Relaxed surfaces of HfMo2O8 (P213)

Miller indices refer to the conventional cell with roughly a = 9.1 Å. A slab's termination, or an adsorbate's site, needn't be the most stable one. Unless it was free, the lattice is the bulk crystal's, which may come from another functional.

A (100) slab (8 Hf, 16 Mo and 64 O atoms), relaxed in r2SCAN:
88
Lattice="9.1568 0 0 0 9.1568 0 0 0 34.1142" pbc="T T F"
O 0.855 5.295 7.496
O 2.66 7.292 7.648
O 4.163 0.769 7.7
Mo 1.65 6.314 8.581
Mo 3.732 1.072 9.291
O 0.476 7.548 9.396
O 1.929 0.8 9.556
O 4.192 2.818 9.646
O 2.86 5.375 9.681
O 0.1 4.819 10.24
O 4.648 0.023 10.334
Hf 0.239 0.069 10.351
Hf 4.496 4.622 10.433
O 8.683 2.056 10.508
O 6.545 4.054 10.582
O 5.295 6.529 10.555
O 7.359 8.82 10.555
Mo 8.241 3.712 11.022
Mo 6.2 7.788 11.467
O 2.207 2.13 12.219
O 0.733 8.592 12.165
O 3.974 4.239 12.293
O 7.278 6.817 12.352
O 8.484 3.886 12.808
O 5.313 8.57 12.871
Mo 3.105 3.013 13.345
Mo 1.016 8.013 13.852
O 4.127 1.757 14.114
O 0.612 6.29 14.052
O 2.726 8.315 14.212
O 1.835 3.718 14.383
Hf 9.066 4.414 14.698
Hf 4.647 8.995 14.706
O 4.432 4.371 14.938
O 0.052 8.94 14.901
O 7.175 5.05 15.263
O 6.495 0.422 15.36
O 8.642 2.525 15.367
O 5.108 7.096 15.429
Mo 5.498 5.393 15.799
Mo 7.683 1.355 16.339
O 3.867 0.483 16.585
O 0.52 4.98 16.595
O 2.441 6.921 16.801
O 6.716 2.343 17.313
O 8.637 0.401 17.519
O 5.29 5.062 17.529
Mo 1.474 5.933 17.775
Mo 3.659 0.815 18.315
O 4.049 2.517 18.685
O 0.515 7.103 18.747
O 2.662 5 18.754
O 1.982 0.472 18.852
O 9.105 4.362 19.213
O 4.724 8.95 19.176
Hf 4.51 4.417 19.408
Hf 0.091 8.992 19.416
O 7.322 8.296 19.731
O 6.43 3.737 19.902
O 5.03 6.336 20
O 8.545 1.711 20.062
Mo 8.141 3.434 20.262
Mo 6.052 7.591 20.769
O 3.843 3.992 21.243
O 0.673 8.464 21.306
O 1.879 2.239 21.762
O 5.183 8.818 21.821
O 8.424 4.014 21.949
O 6.95 6.708 21.896
Mo 2.956 3.21 22.647
Mo 0.916 8.29 23.092
O 2.612 8.633 23.533
O 3.862 1.951 23.559
O 1.798 4.241 23.559
O 0.474 6.634 23.606
Hf 4.661 0.044 23.681
O 4.509 4.602 23.78
Hf 8.918 4.648 23.763
O 9.057 0.241 23.874
O 6.296 0.796 24.433
O 4.965 7.396 24.468
O 7.228 5.379 24.558
O 8.68 2.97 24.718
Mo 5.425 5.651 24.823
Mo 7.506 1.735 25.534
O 4.994 5.348 26.415
O 6.497 2.713 26.467
O 8.302 0.716 26.618

A (111) slab (8 Hf, 16 Mo and 64 O atoms), relaxed in r2SCAN with the first 36 atoms held:
88
Lattice="12.9497 0 0 6.4749 11.2148 0 0 0 27.3404" pbc="T T F"
O 13.049 5.728 11.521
O 11.386 8.265 11.521
O 14.414 8.436 11.521
O 11.147 3.68 12.119
O 17.139 7.814 12.119
O 10.563 10.936 12.119
O 5.579 2.239 12.21
O 8.222 3.712 12.21
O 5.624 5.264 12.21
O 13.947 3.277 12.787
O 8.814 8.713 12.787
O 16.088 10.44 12.787
Mo 4.593 1.086 13.153
Mo 9.712 3.435 13.153
Mo 5.119 6.694 13.153
O 9.712 1.828 13.721
O 3.202 1.89 13.721
O 6.511 7.497 13.721
O 12.95 7.477 13.662
O 5.523 0.485 14.554
Mo 14.067 3.093 14.572
O 9.768 4.54 14.554
O 4.134 6.189 14.554
Mo 8.595 8.701 14.572
Mo 16.187 10.636 14.572
O 6.475 3.738 14.706
O 12.687 3.89 15.136
O 16.187 9.042 15.136
O 9.975 9.498 15.136
O 11.276 0.071 15.178
O 0.899 1.414 15.178
O 7.25 9.73 15.178
O 8.248 0.128 15.34
O 2.462 4.008 15.34
O 8.715 7.079 15.34
Mo 12.95 7.477 15.367
O 8.629 1.18 7.574
O 3.182 3.151 7.574
O 7.613 6.883 7.574
O 0 0 8.408
Mo 8.714 1.222 9.255
Mo 3.176 3.057 9.255
Mo 7.534 6.936 9.255
O 12.95 7.477 9.402
O 3.137 1.404 9.696
O 10.166 2.014 9.696
O 6.122 7.797 9.696
O 7.298 2.197 9.928
O 4.728 3.796 9.928
O 14.567 3.865 9.924
O 7.398 5.222 9.928
O 9.014 7.882 9.924
O 15.269 10.682 9.924
Mo 0 0 10.08
O 12.852 1.707 10.663
O 17.995 10.277 10.663
O 8.001 10.446 10.663
Hf 6.475 3.738 10.908
Hf 13.03 3.686 11.15
Mo 12.95 7.477 11.08
Hf 9.627 9.302 11.15
Hf 16.192 9.442 11.15
O 14.387 6.569 15.91
O 11.445 6.685 15.91
O 13.017 9.176 15.91
Hf 9.76 5.546 16.264
Hf 16.217 5.679 16.264
Hf 12.873 11.204 16.264
Mo 6.475 3.738 16.391
Hf 0 0 16.531
O 6.554 1.998 16.878
O 4.928 4.54 16.878
O 7.943 4.677 16.878
O 10.865 4.415 17.434
O 16.644 7.202 17.434
O 11.341 10.813 17.434
O 12.421 1.712 17.484
O 18.206 9.9 17.484
O 8.222 10.817 17.484
O 13.853 4.273 17.741
O 9.724 8.296 17.741
O 15.272 9.861 17.741
Mo 12.365 3.461 18.072
Mo 16.719 8.978 18.072
Mo 9.765 9.99 18.072
O 12.21 3.41 19.744
O 16.841 8.869 19.744
O 9.798 10.151 19.744

A (110) slab (8 Hf, 16 Mo and 64 O atoms), relaxed in r2SCAN with the first 50 atoms held:
88
Lattice="9.1568 0 0 0 12.9497 0 0 0 31.259" pbc="T T F"
Mo 3.079 6.475 11.891
O 0.478 12.051 12.238
O 8.516 7.427 12.264
O 3.938 2.286 12.52
O 5.057 10.611 12.546
Mo 7.658 3.237 12.893
O 8.539 1.674 13.013
O 8.679 4.702 13.112
O 1.889 6.376 13.235
O 7.268 12.174 13.912
Hf 0.006 0 14.02
Mo 3.62 1.356 14.011
O 4.553 6.475 13.975
Hf 9.15 6.484 14.011
O 7.054 9.449 14.011
Mo 6.078 10.83 14.011
O 4.604 12.914 14.011
O 1.908 0.85 14.066
O 6.682 3.237 14.274
O 7.249 6.53 14.861
O 0.562 8.277 14.907
O 0.641 11.203 14.963
O 4.016 2.341 15.446
Mo 5.537 6.475 15.367
O 5.197 10.71 15.574
O 0.618 5.477 15.685
O 8.595 0.896 15.813
Mo 0.959 9.712 15.892
O 5.219 4.984 16.296
O 5.141 7.91 16.352
O 2.67 9.657 16.398
O 2.103 0 16.985
Mo 8.198 1.882 17.248
O 6.487 2.387 17.193
Hf 4.585 3.237 17.239
O 0.025 3.273 17.248
Mo 1.499 5.358 17.248
O 2.475 6.738 17.248
Hf 4.572 9.703 17.248
O 2.689 4.013 17.347
O 9.131 9.712 17.284
O 6.467 9.811 18.023
O 4.1 11.485 18.147
O 3.96 1.564 18.246
Mo 3.079 0 18.366
O 8.516 0.952 18.739
O 0.478 5.576 18.713
O 5.057 4.136 19.021
O 3.938 8.761 18.995
Mo 7.658 9.712 19.368
O 4.299 0.417 7.866
O 0.442 11.79 9.265
O 8.569 7.553 9.42
Mo 4.217 0.395 9.537
O 3.376 2.214 9.725
O 4.76 11.574 9.867
O 5.598 1.275 10.325
O 6.362 8.931 10.535
O 2.585 12.815 10.53
O 2.055 6.569 10.568
O 2.569 10.169 10.616
Mo 1.297 11.51 10.682
Mo 8.121 8.414 10.791
Hf 4.567 9.829 10.833
Hf 4.636 3.082 10.863
O 9.114 9.843 10.93
O 6.64 3.446 11.444
O 4.049 4.962 11.46
O 3.992 8.014 11.73
O 8.57 8.173 19.529
O 8.628 11.225 19.799
O 2.061 12.741 19.815
O 4.535 6.345 20.329
Hf 0.057 0.156 20.396
Hf 9.146 6.359 20.426
Mo 3.542 7.773 20.468
Mo 5.875 4.677 20.577
O 7.147 6.018 20.643
O 7.164 3.372 20.729
O 1.783 7.257 20.724
O 6.633 9.618 20.691
O 1.019 1.963 20.934
O 0.182 4.613 21.392
O 7.954 1.024 21.534
Mo 8.796 2.842 21.722
O 3.991 8.634 21.839
O 5.021 4.397 21.994
O 8.878 2.82 23.393
